Relaxed surfaces of AgAu13Cu8Pd2 (P4mm)

Miller indices refer to the conventional cell with roughly a = 5.8 Å, c = 11.1 Å. A slab's termination, or an adsorbate's site, needn't be the most stable one. Unless it was free, the lattice is the bulk crystal's, which may come from another functional.

A (001) slab (1 Ag, 13 Au, 8 Cu and 2 Pd atoms), relaxed in r2SCAN with the first 8 atoms held:
24
Lattice="5.7017 0 0 0 5.7017 0 0 0 23.5493" pbc="T T F"
Au 0 0 10.667
Pd 2.851 0 10.714
Pd 0 2.851 10.714
Au 2.851 2.851 10.727
Au 1.421 1.421 12.805
Au 4.281 1.421 12.805
Au 1.421 4.281 12.805
Au 4.281 4.281 12.805
Ag 0 0 7.174
Au 2.851 2.851 7.237
Au 2.851 0 7.305
Au 0 2.851 7.305
Cu 1.432 1.432 8.99
Cu 4.27 1.432 8.99
Cu 1.432 4.27 8.99
Cu 4.27 4.27 8.99
Cu 0 0 14.586
Cu 2.851 0 14.586
Cu 0 2.851 14.586
Cu 2.851 2.851 14.576
Au 1.427 1.427 16.316
Au 4.275 1.427 16.316
Au 1.427 4.275 16.316
Au 4.275 4.275 16.316

A (102) slab (3 Ag, 39 Au, 24 Cu and 6 Pd atoms), relaxed in r2SCAN with the first 28 atoms held:
72
Lattice="5.7017 0 0 0 16.052 0 0 0 25.8976" pbc="T T F"
Au 1.425 7.426 10.672
Au 4.277 7.426 10.672
Au 0 9.99 11.235
Au 2.851 9.969 11.213
Cu 1.438 12.223 11.48
Cu 4.264 12.223 11.48
Au 0 14.416 11.651
Pd 2.851 14.449 11.684
Au 1.421 0.878 12.17
Au 4.281 0.878 12.17
Cu 0 3.14 12.421
Cu 2.851 3.133 12.414
Au 1.425 5.401 12.678
Au 4.277 5.401 12.678
Ag 0 7.925 13.201
Au 2.851 7.965 13.241
Cu 1.438 10.215 13.47
Cu 4.264 10.215 13.47
Pd 0 12.424 13.691
Au 2.851 12.433 13.7
Au 1.421 14.911 14.17
Au 4.281 14.911 14.17
Cu 0 1.121 14.434
Cu 2.851 1.114 14.427
Au 1.425 3.375 14.685
Au 4.277 3.375 14.685
Au 0 5.94 15.247
Au 2.851 5.918 15.226
Au 2.851 14.213 7.327
Au 0 14.304 7.372
Cu 1.482 0.381 7.487
Cu 4.22 0.381 7.487
Au 0 2.521 7.702
Pd 2.851 2.58 7.823
Au 1.42 5.015 8.103
Au 4.281 5.015 8.103
Cu 0 7.201 8.427
Cu 2.851 7.183 8.425
Au 1.427 9.433 8.629
Au 4.275 9.433 8.629
Ag 0 11.898 9.007
Au 2.851 11.914 9.122
Cu 1.459 14.15 9.517
Cu 4.243 14.15 9.517
Pd 0 0.395 9.674
Au 2.851 0.404 9.713
Au 1.418 2.925 10.193
Au 4.284 2.925 10.193
Cu 0 5.183 10.403
Cu 2.851 5.169 10.39
Cu 1.453 8.172 15.498
Cu 4.249 8.172 15.498
Au 0 10.359 15.645
Pd 2.851 10.397 15.691
Au 1.418 12.886 16.162
Au 4.283 12.886 16.162
Cu 2.851 15.241 16.361
Cu 0 15.254 16.366
Au 1.428 1.423 16.801
Au 4.273 1.423 16.801
Au 2.851 3.914 17.244
Ag 0 3.888 17.285
Cu 1.453 6.183 17.44
Cu 4.249 6.183 17.44
Pd 0 8.326 17.655
Au 2.851 8.352 17.775
Au 1.417 10.753 18.173
Au 4.285 10.753 18.173
Cu 0 12.945 18.421
Cu 2.851 12.951 18.41
Au 1.426 15.127 18.542
Au 4.276 15.127 18.542

A (101) slab (3 Ag, 39 Au, 24 Cu and 6 Pd atoms), relaxed in r2SCAN with the first 30 atoms held:
72
Lattice="5.7017 0 0 0 12.6545 0 0 0 29.158" pbc="T T F"
Au 1.421 3.043 11.451
Au 4.281 3.043 11.451
Au 0 0.493 11.756
Pd 2.851 0.535 11.778
Cu 1.438 11.015 12.29
Cu 4.264 11.015 12.29
Au 0 8.819 12.765
Au 2.851 8.792 12.751
Au 1.425 6.208 13.045
Au 4.277 6.208 13.045
Cu 0 3.991 13.521
Cu 2.851 3.982 13.517
Au 1.421 1.762 13.989
Au 4.281 1.762 13.989
Pd 0 11.905 14.323
Au 2.851 11.917 14.329
Cu 1.438 9.741 14.813
Cu 4.264 9.741 14.813
Ag 0 7.484 15.285
Au 2.851 7.535 15.31
Au 1.425 4.924 15.589
Au 4.277 4.924 15.589
Cu 0 2.698 16.062
Cu 2.851 2.69 16.058
Au 1.421 0.474 16.541
Au 4.281 0.474 16.541
Au 0 10.579 16.847
Pd 2.851 10.621 16.868
Cu 1.438 8.446 17.38
Cu 4.264 8.446 17.38
Cu 1.351 0.698 7.492
Cu 4.351 0.698 7.492
Au 0 11.175 7.584
Au 2.851 11.232 7.597
Au 1.428 8.754 7.96
Au 4.273 8.754 7.96
Cu 0 6.586 8.51
Cu 2.851 6.578 8.508
Au 1.419 4.41 8.811
Au 4.283 4.41 8.811
Pd 0 1.971 9.248
Au 2.851 1.959 9.159
Cu 1.442 12.351 9.718
Cu 4.26 12.351 9.718
Ag 0 10.08 10.208
Au 2.851 10.149 10.247
Au 1.425 7.516 10.548
Au 4.276 7.516 10.548
Cu 2.851 5.249 10.946
Cu 0 5.258 10.948
Au 2.851 6.217 17.837
Au 0 6.243 17.895
Au 1.416 3.648 18.136
Au 4.285 3.648 18.136
Cu 0 1.437 18.635
Cu 2.851 1.428 18.619
Au 1.423 11.845 19.048
Au 4.279 11.845 19.048
Pd 0 9.314 19.371
Au 2.851 9.337 19.384
Cu 1.472 7.093 19.93
Cu 4.23 7.093 19.93
Au 2.851 4.861 20.423
Ag 0 4.875 20.522
Au 1.428 2.338 20.744
Au 4.274 2.338 20.744
Cu 2.851 0.141 21.091
Cu 0 0.163 21.089
Au 1.421 10.621 21.63
Au 4.281 10.621 21.63
Au 0 8.12 21.823
Pd 2.851 8.193 21.841

A (103) slab (4 Ag, 52 Au, 32 Cu and 8 Pd atoms), relaxed in r2SCAN with the first 48 atoms held:
96
Lattice="5.7017 0 0 0 20.4991 0 0 0 29.0831" pbc="T T F"
Au 0 17.632 11.642
Pd 2.851 17.658 11.682
Cu 0 4.049 11.769
Cu 2.851 4.044 11.761
Ag 0 10.964 11.892
Au 2.851 10.995 11.939
Au 1.425 6.211 12.456
Au 4.277 6.211 12.456
Cu 1.438 13.157 12.604
Cu 4.264 13.157 12.604
Au 1.421 19.996 12.643
Au 4.281 19.996 12.643
Cu 0 1.665 13.332
Cu 2.851 1.66 13.325
Pd 0 15.279 13.253
Au 2.851 15.286 13.263
Au 0 8.616 13.51
Au 2.851 8.599 13.485
Au 1.425 3.833 14.027
Au 4.277 3.833 14.027
Cu 1.438 10.757 14.188
Cu 4.264 10.757 14.188
Au 1.421 17.624 14.21
Au 4.281 17.624 14.21
Au 0 12.874 14.785
Pd 2.851 12.9 14.824
Cu 0 19.791 14.911
Cu 2.851 19.786 14.903
Ag 0 6.206 15.034
Au 2.851 6.237 15.081
Au 1.425 1.453 15.599
Au 4.277 1.453 15.599
Cu 1.438 8.399 15.746
Cu 4.264 8.399 15.746
Au 1.421 15.238 15.786
Au 4.281 15.238 15.786
Pd 0 10.521 16.395
Au 2.851 10.528 16.406
Cu 0 17.407 16.475
Cu 2.851 17.402 16.467
Au 2.851 3.841 16.627
Au 0 3.858 16.652
Au 1.425 19.575 17.169
Au 4.277 19.575 17.169
Cu 1.438 6 17.331
Cu 4.264 6 17.331
Au 1.421 12.867 17.352
Au 4.281 12.867 17.352
Au 2.851 18.323 7.373
Au 0 18.39 7.409
Cu 1.468 20.472 7.968
Cu 4.233 20.472 7.968
Au 0 2.047 8.584
Pd 2.851 2.07 8.717
Ag 0 15.751 8.729
Au 2.851 15.793 8.847
Au 1.421 4.4 9.492
Au 4.28 4.4 9.492
Cu 1.435 17.911 9.506
Cu 4.267 17.911 9.506
Pd 0 20.077 10.126
Cu 0 6.49 10.224
Cu 2.851 6.474 10.218
Au 2.851 20.064 10.153
Au 0 13.416 10.409
Au 2.851 13.365 10.357
Au 1.427 8.635 10.882
Au 4.275 8.635 10.882
Cu 1.433 15.515 11.031
Cu 4.269 15.515 11.031
Au 1.42 1.911 11.105
Au 4.282 1.911 11.105
Au 0 8.104 17.912
Pd 2.851 8.125 17.958
Cu 0 15.04 18.053
Cu 2.851 15.04 18.054
Ag 0 1.398 18.217
Au 2.851 1.443 18.191
Au 1.426 17.186 18.705
Au 4.275 17.186 18.705
Cu 1.451 3.621 18.842
Cu 4.251 3.621 18.842
Au 1.419 10.446 18.896
Au 4.283 10.446 18.896
Pd 0 5.689 19.476
Au 2.851 5.688 19.585
Cu 0 12.66 19.565
Cu 2.851 12.652 19.56
Au 1.426 14.788 20.273
Au 4.276 14.788 20.273
Au 1.418 7.962 20.471
Au 4.284 7.962 20.471
Cu 0 10.069 21.128
Cu 2.851 10.079 21.12
Au 1.426 12.197 21.686
Au 4.276 12.197 21.686
